Relaxed structures: Im-3m Na(110) on P6/mmm SrPd5(10-10)

4 cells of Na(110) on 2 of SrPd5(10-10), with [1-1-1] along [1-213]; the film is strained by +0.4% and −4.8% in the plane and +1.2% along its normal. The learned potential PET-MAD placed the film on the substrate, for up to three pairs of terminations. DFT then relaxed up to 6 Å on each side of the interface, with the rest of the substrate held and the rest of the film rigid, and the same atoms of each slab alone.

The interface (Na16Pd30Sr6), relaxed in r2SCAN+rVV10:
52
Lattice="4.3904 5.3874 0 -4.3904 5.3874 0 0 0 38.4" pbc="T T F"
Pd -2.196 5.386 7.697
Pd 2.195 5.386 7.697
Sr 0.002 2.695 7.842
Sr 0.002 8.082 7.842
Pd -4.39 5.387 9.249
Pd 0.001 5.387 9.249
Pd -2.193 4.037 10.023
Pd 2.197 4.037 10.023
Pd -2.195 6.734 10.024
Pd 2.196 6.734 10.024
Pd 0.001 2.694 10.838
Pd 0.001 8.081 10.838
Pd 2.194 2.692 12.355
Sr -4.388 5.389 12.361
Sr 0.003 5.389 12.361
Pd 2.194 8.079 12.355
Pd 0 2.694 13.897
Pd 0 8.081 13.897
Pd -2.195 4.04 14.675
Pd 2.195 4.04 14.675
Pd -2.195 6.734 14.675
Pd 2.195 6.734 14.675
Pd 0 0.002 15.453
Pd 0 5.388 15.463
Sr 0.005 2.693 16.974
Pd -2.201 5.391 17.007
Pd 2.202 5.388 17.006
Sr 0.005 8.088 16.97
Pd 0.001 0.002 18.544
Pd 0.001 5.396 18.516
Pd -2.186 4.047 19.372
Pd 2.19 4.049 19.375
Pd -2.19 6.739 19.376
Pd 2.193 6.739 19.368
Pd 0.002 2.691 19.968
Pd 0.002 8.097 19.959
Na -4.354 5.402 21.322
Na -0.003 5.391 21.282
Na 2.216 2.728 21.971
Na 2.192 8.071 21.953
Na 1.789 5.105 24.798
Na -1.653 5.872 24.811
Na -0.27 2.267 24.878
Na 0.392 8.726 24.9
Na 0.065 0.104 27.799
Na 2.26 2.798 27.799
Na -1.032 4.145 27.799
Na 1.163 6.839 27.799
Na -0.473 2.126 30.727
Na 1.722 4.819 30.727
Na -1.571 6.166 30.727
Na 0.624 8.86 30.727

The strained slab of Im-3m Na(110) alone (Na16), relaxed in r2SCAN+rVV10:
16
Lattice="4.3904 5.3874 0 -4.3904 5.3874 0 0 0 22.4" pbc="T T F"
Na 0.079 0.109 6.793
Na 2.275 2.802 6.793
Na -1.018 4.149 6.793
Na 1.177 6.843 6.793
Na -0.48 2.128 9.716
Na 1.715 4.822 9.716
Na -1.577 6.169 9.716
Na 0.618 8.862 9.716
Na 0.068 0.108 12.679
Na 2.263 2.801 12.679
Na -1.03 4.148 12.679
Na 1.165 6.842 12.679
Na -0.471 2.129 15.607
Na 1.724 4.823 15.607
Na -1.569 6.169 15.607
Na 0.627 8.863 15.607

The interface (Na16Pd30Sr6), relaxed in r2SCAN+rVV10:
52
Lattice="4.3904 5.3874 0 -4.3904 5.3874 0 0 0 38.4" pbc="T T F"
Pd 0.001 5.384 7.476
Pd 0.001 10.771 7.476
Pd -2.192 4.053 8.07
Pd 2.198 4.053 8.07
Pd -2.193 6.715 8.074
Pd 2.197 6.715 8.074
Pd 0.002 2.691 8.705
Pd 0.002 8.079 8.705
Pd -2.195 2.693 10.385
Sr -0.005 5.388 10.396
Sr 4.385 5.388 10.396
Pd -2.195 8.08 10.385
Pd 0.001 2.692 11.935
Pd 0.001 8.08 11.935
Pd -2.195 4.04 12.703
Pd 2.195 4.04 12.703
Pd -2.195 6.734 12.703
Pd 2.195 6.734 12.703
Pd 0 0 13.48
Pd 0 5.387 13.48
Sr 0.004 2.692 15.023
Pd -2.196 5.398 15.021
Pd 2.196 5.375 15.022
Sr 0.001 8.081 15.035
Pd -0.001 0.007 16.49
Pd -0.001 5.378 16.487
Pd -2.201 4.033 17.358
Pd 2.198 4.036 17.406
Pd -2.191 6.732 17.405
Pd 2.187 6.735 17.364
Pd 0.01 2.687 18.149
Pd -0.012 8.078 18.187
Sr -0.006 5.373 19.413
Sr 4.379 5.389 19.416
Pd -2.186 2.701 19.728
Pd 2.182 2.683 19.866
Na -0.387 2.587 21.892
Na 0.349 8.14 21.85
Na 2.096 4.747 22.268
Na -2.125 5.949 22.262
Na 4.355 5.346 25.035
Na 2.156 2.651 25.147
Na -1.121 3.995 25.093
Na 1.04 6.701 25.073
Na -0.611 1.971 28.049
Na 1.584 4.665 28.049
Na -1.709 6.011 28.049
Na 0.486 8.705 28.049
Na 2.143 2.645 30.977
Na -1.15 3.992 30.977
Na 4.338 5.339 30.977
Na 1.045 6.686 30.977
